Relaxed structures: Cu2Cr3AsS8

One point defect at a time was put into Cu2Cr3AsS8: Cr-on-Cu antisite; H interstitial. The perfect cell has 28 atoms. Its lattice was held, and the atoms relaxed.

Cu2Cr3AsS8 (R-3m), spin-polarized, relaxed in r2SCAN:
{"group": "R-3m", "cell": {"a": 6.962, "c": 17.361}, "sites": [["As", "3a", 0, 0, 0], ["Cr", "9d", 0, 0.5, 0.5], ["Cu", "6c", 0, 0, 0.3713], ["S", "6c", 0, 0, 0.2414], ["S", "18h", 0.0159, 0.5079, 0.7545]]}

A neutral Cr-on-Cu antisite in Cu2Cr3AsS8 (R-3m), 28-atom cell, spin-polarized, relaxed in r2SCAN:
28
Lattice="-3.481 6.0293 0 6.962 0 0 -3.481 2.0098 -11.5742" pbc="T T T"
As 3.481 2.01 -11.561
Cu -3.481 6.029 -10.91
S -3.481 3.929 -10.046
S 0 4.02 -9.993
S -5.3 7.079 -10.046
S -1.662 7.079 -10.046
Cr -1.731 3.02 -8.717
Cr 1.731 3.02 -8.717
Cr 0 6.018 -8.717
S 3.481 2.01 -7.398
S 0 2.094 -7.335
S -1.668 4.982 -7.335
S 1.668 4.982 -7.335
Cu -3.481 6.029 -6.425
As 0 4.02 -5.928
Cr 3.481 2.01 -5.107
S -1.67 3.055 -4.219
S 1.67 3.055 -4.219
S 0 5.948 -4.219
S -3.481 6.029 -4.172
Cr 0 1.988 -2.859
Cr -1.759 5.035 -2.859
Cr 1.759 5.035 -2.859
S 0 4.02 -1.591
S 1.658 0.957 -1.514
S 5.304 0.957 -1.514
S 3.481 4.115 -1.514
Cu 3.481 2.01 -0.669

A neutral Cr-on-Cu antisite in Cu2Cr3AsS8 (R-3m), 28-atom cell, spin-polarized, relaxed in PBEsol:
28
Lattice="-3.4145 5.9142 0 6.8291 0 0 -3.4145 1.9714 -11.5209" pbc="T T T"
As 3.415 1.971 -11.499
Cu -3.415 5.914 -10.877
S -3.415 3.862 -9.972
S -5.191 6.94 -9.972
S -1.638 6.94 -9.972
S 0 3.943 -9.946
Cr -1.695 2.964 -8.671
Cr 1.695 2.964 -8.671
Cr 0 5.9 -8.671
S 3.415 1.971 -7.363
S 0 2.05 -7.313
S -1.639 4.889 -7.313
S 1.639 4.889 -7.313
Cu -3.415 5.914 -6.396
As 0 3.943 -5.866
Cr 3.415 1.971 -5.118
S -1.652 2.989 -4.184
S 1.652 2.989 -4.184
S -3.415 5.914 -4.169
S 0 5.85 -4.184
Cr 0 1.943 -2.853
Cr -1.732 4.943 -2.853
Cr 1.732 4.943 -2.853
S 0 3.943 -1.595
S 1.63 0.941 -1.53
S 5.199 0.941 -1.53
S 3.415 4.031 -1.53
Cu 3.415 1.971 -0.653

A neutral H interstitial in Cu2Cr3AsS8 (R-3m), 28-atom cell, spin-polarized, relaxed in r2SCAN:
29
Lattice="-3.481 6.0293 0 6.962 0 0 -3.481 2.0098 -11.5742" pbc="T T T"
As -3.481 2.313 -11.476
Cu -3.481 6.159 -10.976
S 0 4.038 -10.017
S -3.481 4.056 -10.049
S -5.299 7.123 -10.043
S -1.663 7.123 -10.043
Cr -1.725 3.043 -8.685
Cr 1.725 3.043 -8.685
Cr 0 6.068 -8.715
S 3.481 2.041 -7.414
S 0 2.123 -7.344
S -1.649 5.01 -7.345
S 1.649 5.01 -7.345
Cu -3.481 6.04 -6.487
As 0 4.023 -5.833
Cu 3.481 1.987 -5.162
S -1.639 3.023 -4.326
S 1.639 3.023 -4.326
S 0 5.925 -4.269
S -3.481 5.978 -4.235
Cr 0 1.962 -2.954
Cr -1.73 4.965 -2.957
Cr 1.73 4.965 -2.957
S 3.481 3.796 -1.766
S 1.62 0.885 -1.569
S 5.342 0.885 -1.569
S 0 3.976 -1.643
Cu 3.481 1.742 -0.673
H 3.481 4.321 -0.519

A neutral H interstitial in Cu2Cr3AsS8 (R-3m), 28-atom cell, spin-polarized, relaxed in PBEsol:
29
Lattice="-3.4145 5.9142 0 6.8291 0 0 -3.4145 1.9714 -11.5209" pbc="T T T"
As -3.415 2.257 -11.431
Cu -3.415 6.025 -10.932
S -3.415 3.986 -9.968
S 0 3.954 -9.977
S -5.197 6.982 -9.978
S -1.632 6.982 -9.978
Cr 0 5.945 -8.683
Cr -1.692 2.983 -8.647
Cr 1.692 2.983 -8.647
S 3.415 1.994 -7.383
S 0 2.074 -7.339
S -1.626 4.914 -7.34
S 1.626 4.914 -7.34
Cu -3.415 5.928 -6.446
As 0 3.947 -5.807
Cu 3.415 1.942 -5.153
S -1.619 2.962 -4.277
S 1.619 2.962 -4.277
S 0 5.813 -4.224
S -3.415 5.87 -4.216
Cr 0 1.929 -2.937
Cr -1.696 4.871 -2.945
Cr 1.696 4.871 -2.945
S 3.415 3.743 -1.763
S 1.596 0.87 -1.596
S 5.233 0.87 -1.596
S 0 3.905 -1.631
Cu 3.415 1.73 -0.668
H 3.415 4.25 -0.479
